Relaxed structures from a DFT study of gaseous Ti(CF3)(OMe)3; name: trimethoxo(trifluoromethyl)titanium

They can include metastable forms and fragments. An ion may have rearranged or come apart. Learned potentials proposed many of the starting structures.

The neutral form of Ti(CF3)(OMe)3 (4 C, 3 F, 9 H, 3 O and 1 Ti atoms, singlet), relaxed in ωB97X-D3(BJ):
20
pbc="F F F"
Ti 0.027 0.02 0.036
F 1.604 2.04 1.527
C 1.095 0.791 1.735
F 0.31 0.883 2.849
F 2.157 0.008 2.089
C -0.232 -2.977 0.652
O -0.457 -1.59 0.581
H -1.156 -3.519 0.391
H 0.57 -3.28 -0.043
H 0.064 -3.251 1.677
C 1.809 0.668 -2.375
O 1.241 0.041 -1.25
H 1.889 -0.054 -3.204
H 2.818 1.032 -2.123
H 1.193 1.523 -2.701
C -2.639 1.544 0.04
O -1.299 1.172 -0.17
H -3.212 0.713 0.486
H -2.679 2.409 0.721
H -3.104 1.825 -0.919

The cation of Ti(CF3)(OMe)3 (4 C, 3 F, 9 H, 3 O and 1 Ti atoms, charge +1, doublet), relaxed in ωB97X-D3(BJ):
20
pbc="F F F"
Ti -0.065 -0.023 -0.087
F 1.454 2.132 1.666
C 1.222 0.877 1.939
F 0.414 0.697 2.949
F 2.299 0.14 1.987
C -0.247 -3.064 0.675
O -0.235 -1.658 0.459
H -1.245 -3.454 0.428
H 0.515 -3.541 0.041
H -0.028 -3.257 1.735
C 1.902 0.672 -2.437
O 1.121 0.299 -1.307
H 2.002 -0.196 -3.104
H 2.897 0.983 -2.087
H 1.413 1.503 -2.965
C -2.749 1.604 0.025
O -1.462 0.999 -0.025
H -3.468 0.905 0.475
H -2.681 2.518 0.632
H -3.06 1.864 -0.997

The anion of Ti(CF3)(OMe)3 (4 C, 3 F, 9 H, 3 O and 1 Ti atoms, charge -1, doublet), relaxed in ωB97X-D3(BJ):
20
pbc="F F F"
Ti -0.448 0.336 -0.532
F 1.133 2.679 0.809
C 1.005 1.298 0.861
F 0.743 1.057 2.207
F 2.317 0.856 0.705
C 0.462 -2.205 0.846
O -0.293 -1.514 -0.096
H -0.173 -2.596 1.671
H 0.969 -3.083 0.39
H 1.249 -1.579 1.313
C 1.43 0.185 -2.821
O 0.243 0.642 -2.252
H 2.235 0.944 -2.751
H 1.289 -0.049 -3.897
H 1.805 -0.738 -2.332
C -2.806 0.747 1.206
O -2.14 0.961 0.001
H -3.883 0.539 1.032
H -2.394 -0.114 1.772
H -2.743 1.634 1.868

The neutral form of Ti(CF3)(OMe)2 (3 C, 3 F, 6 H, 2 O and 1 Ti atoms, doublet), relaxed in ωB97X-D3(BJ):
15
pbc="F F F"
Ti 0.383 -0.063 -0.049
F 2.737 1.972 0.232
C 2.149 0.884 0.728
F 2.475 -0.207 -0.33
F 2.861 0.505 1.787
C -1.164 1.661 -2.231
O -0.453 0.891 -1.303
H -0.674 1.617 -3.218
H -1.201 2.714 -1.905
H -2.197 1.287 -2.334
C -1.009 -2.285 1.751
O -0.32 -1.335 0.989
H -2.076 -2.309 1.472
H -0.932 -2.043 2.824
H -0.581 -3.289 1.587

The cation of Ti(CF3)(OMe)2 (3 C, 3 F, 6 H, 2 O and 1 Ti atoms, charge +1, singlet), relaxed in ωB97X-D3(BJ):
15
pbc="F F F"
Ti 0.808 -0.29 -0.332
F 1.39 1.939 1.848
C 1.944 1.133 1.04
F 2.106 -1.082 -1.193
F 3.204 1.234 1.103
C -1.085 1.525 -2.049
O -0.139 0.811 -1.254
H -0.817 1.409 -3.108
H -1.044 2.587 -1.765
H -2.091 1.125 -1.859
C -0.903 -2.122 1.549
O -0.035 -1.268 0.805
H -1.946 -1.842 1.348
H -0.677 -1.996 2.617
H -0.716 -3.162 1.248

The anion of Ti(CF3)(OMe)2 (3 C, 3 F, 6 H, 2 O and 1 Ti atoms, charge -1, singlet), relaxed in ωB97X-D3(BJ):
15
pbc="F F F"
Ti 1.038 -0.61 -0.449
F 1.312 2.214 0.677
C 1.74 0.901 0.696
F 2.35 -1.897 -0.617
F 2.752 0.875 1.629
C -0.899 0.92 -2.091
O 0.267 0.171 -1.951
H -1.282 0.86 -3.131
H -0.727 1.991 -1.861
H -1.702 0.557 -1.417
C -0.98 -1.189 1.732
O -0.435 -1.37 0.469
H -2.077 -1.016 1.679
H -0.531 -0.323 2.261
H -0.828 -2.084 2.375
